Relaxed structures: F-43m BAs(110) on P-4m2 AlInP2(112) [zincblende (110)]

3 cells of BAs(110) on 1 of AlInP2(112), with [1-1-2] along [1-10]; the film is strained by −3.1% and −3.4% in the plane and +1.2% along its normal. The learned potential PET-MAD placed the film on the substrate, for up to three pairs of terminations. DFT then relaxed up to 6 Å on each side of the interface, with the rest of the substrate held and the rest of the film rigid, and the same atoms of each slab alone.

The interface (9 Al, 42 As, 42 B, 9 In and 18 P atoms), relaxed in r2SCAN+rVV10:
120
Lattice="5.6563 0 0 0 8.0216 0 0 0 53.76" pbc="T T F"
P 4.181 5.844 6.612
P 3.98 2.04 6.774
Al 5.234 3.911 7.337
In 5.264 7.989 7.291
Al 2.815 1.945 8.835
P 1.394 3.85 8.813
In 2.826 5.938 8.788
P 1.422 0.022 9.006
P 4.225 1.855 10.789
In 5.631 3.963 10.931
Al 5.641 7.956 10.922
P 4.2 6.053 10.958
P 1.414 7.875 12.813
In 2.828 1.949 12.903
Al 2.828 5.96 12.903
P 1.414 4.045 12.993
P 4.242 5.881 14.818
Al 0 3.966 14.908
In 0 7.977 14.908
P 4.242 2.051 14.998
P 1.414 3.887 16.823
Al 2.828 1.972 16.913
In 2.828 5.983 16.913
P 1.414 0.057 17.003
P 4.228 1.919 18.814
In 0.002 3.983 18.883
Al 5.605 8.014 18.899
P 4.236 6.061 19.079
P 1.485 7.939 20.691
Al 2.695 5.985 20.938
In 2.912 1.994 20.98
P 1.352 4.066 21.007
Al 5.316 4.174 22.713
P 4.704 1.942 22.817
In 0.985 0.293 23.096
P 3.381 5.561 23.229
B 4.064 1.473 24.593
As 2.229 2.24 24.64
B 2.469 4.349 24.652
As 0.561 4.955 24.767
B 0.442 6.952 24.799
As 4.143 7.405 24.782
B 1.382 1.6 26.424
As 5.107 2.164 26.358
B 5.211 4.208 26.416
As 3.306 4.858 26.455
B 3.24 6.861 26.498
As 1.363 7.595 26.477
B 4.208 1.549 28.117
As 2.302 2.207 28.145
B 2.349 4.208 28.149
As 0.446 4.863 28.145
B 0.441 6.894 28.155
As 4.2 7.554 28.159
B 1.391 1.545 29.852
As 5.142 2.201 29.851
B 5.162 4.219 29.852
As 3.256 4.875 29.851
B 3.276 6.893 29.852
As 1.371 7.548 29.851
B 4.219 1.545 31.562
As 2.314 2.201 31.561
B 2.333 4.219 31.562
As 0.428 4.875 31.561
B 0.448 6.893 31.562
As 4.199 7.548 31.561
B 1.391 1.545 33.273
As 5.142 2.201 33.272
B 5.162 4.219 33.273
As 3.256 4.875 33.272
B 3.276 6.893 33.273
As 1.371 7.548 33.272
B 4.219 1.545 34.983
As 2.314 2.201 34.982
B 2.333 4.219 34.983
As 0.428 4.875 34.982
B 0.448 6.893 34.983
As 4.199 7.548 34.982
B 1.391 1.545 36.693
As 5.142 2.201 36.693
B 5.162 4.219 36.693
As 3.256 4.875 36.693
B 3.276 6.893 36.693
As 1.371 7.548 36.693
B 4.219 1.545 38.404
As 2.314 2.201 38.403
B 2.333 4.219 38.404
As 0.428 4.875 38.403
B 0.448 6.893 38.404
As 4.199 7.548 38.403
B 1.391 1.545 40.114
As 5.142 2.201 40.113
B 5.162 4.219 40.114
As 3.256 4.875 40.113
B 3.276 6.893 40.114
As 1.371 7.548 40.113
B 4.219 1.545 41.825
As 2.314 2.201 41.824
B 2.333 4.219 41.825
As 0.428 4.875 41.824
B 0.448 6.893 41.825
As 4.199 7.548 41.824
B 1.392 1.541 43.513
As 5.14 2.194 43.539
B 5.163 4.215 43.513
As 3.255 4.868 43.539
B 3.277 6.889 43.513
As 1.369 7.542 43.539
As 2.316 2.197 45.237
As 0.43 4.871 45.237
As 4.201 7.545 45.237
B 4.217 1.538 45.271
B 2.332 4.212 45.271
B 0.446 6.886 45.271
B 1.14 1.372 46.602
B 4.911 4.046 46.602
B 3.026 6.72 46.602
As 5.038 2.131 47.171
As 3.153 4.804 47.171
As 1.268 7.478 47.171

The strained slab of F-43m BAs(110) alone (42 As and 42 B atoms), relaxed in r2SCAN+rVV10:
84
Lattice="5.6563 0 0 0 8.0216 0 0 0 35.84" pbc="T T F"
As 2.194 2.135 6.572
As 0.308 4.809 6.572
As 4.08 7.483 6.572
B 3.955 1.377 7.146
B 2.07 4.051 7.145
B 0.185 6.724 7.145
B 1.384 1.553 8.49
As 5.138 2.212 8.515
B 5.155 4.227 8.49
As 3.253 4.886 8.515
B 3.269 6.901 8.49
As 1.367 7.56 8.515
B 4.212 1.552 10.242
As 2.307 2.209 10.21
B 2.326 4.226 10.242
As 0.421 4.882 10.21
B 0.441 6.899 10.242
As 4.192 7.556 10.21
B 1.39 1.555 11.934
As 5.141 2.211 11.933
B 5.161 4.229 11.934
As 3.256 4.885 11.933
B 3.275 6.903 11.934
As 1.37 7.558 11.933
B 4.218 1.555 13.644
As 2.313 2.211 13.643
B 2.333 4.229 13.644
As 0.428 4.885 13.643
B 0.447 6.903 13.644
As 4.198 7.558 13.643
B 1.39 1.555 15.355
As 5.141 2.211 15.354
B 5.161 4.229 15.355
As 3.256 4.885 15.354
B 3.275 6.903 15.355
As 1.37 7.558 15.354
B 4.218 1.555 17.065
As 2.313 2.211 17.064
B 2.333 4.229 17.065
As 0.428 4.885 17.064
B 0.447 6.903 17.065
As 4.198 7.558 17.064
B 1.39 1.555 18.775
As 5.141 2.211 18.775
B 5.161 4.229 18.775
As 3.256 4.885 18.775
B 3.275 6.903 18.775
As 1.37 7.558 18.775
B 4.218 1.555 20.486
As 2.313 2.211 20.485
B 2.333 4.229 20.486
As 0.428 4.885 20.485
B 0.447 6.903 20.486
As 4.198 7.558 20.485
B 1.39 1.555 22.196
As 5.141 2.211 22.195
B 5.161 4.229 22.196
As 3.256 4.885 22.195
B 3.275 6.903 22.196
As 1.37 7.558 22.195
B 4.218 1.555 23.907
As 2.313 2.211 23.906
B 2.333 4.229 23.907
As 0.428 4.885 23.906
B 0.447 6.903 23.907
As 4.198 7.558 23.906
B 1.391 1.551 25.595
As 5.139 2.204 25.622
B 5.162 4.225 25.595
As 3.254 4.878 25.622
B 3.276 6.899 25.595
As 1.369 7.552 25.622
As 2.315 2.207 27.319
As 0.43 4.881 27.319
As 4.201 7.555 27.319
B 4.216 1.548 27.353
B 2.331 4.222 27.353
B 0.445 6.896 27.353
B 1.14 1.382 28.684
B 4.91 4.056 28.684
B 3.025 6.73 28.684
As 5.038 2.141 29.253
As 3.152 4.815 29.253
As 1.267 7.489 29.253
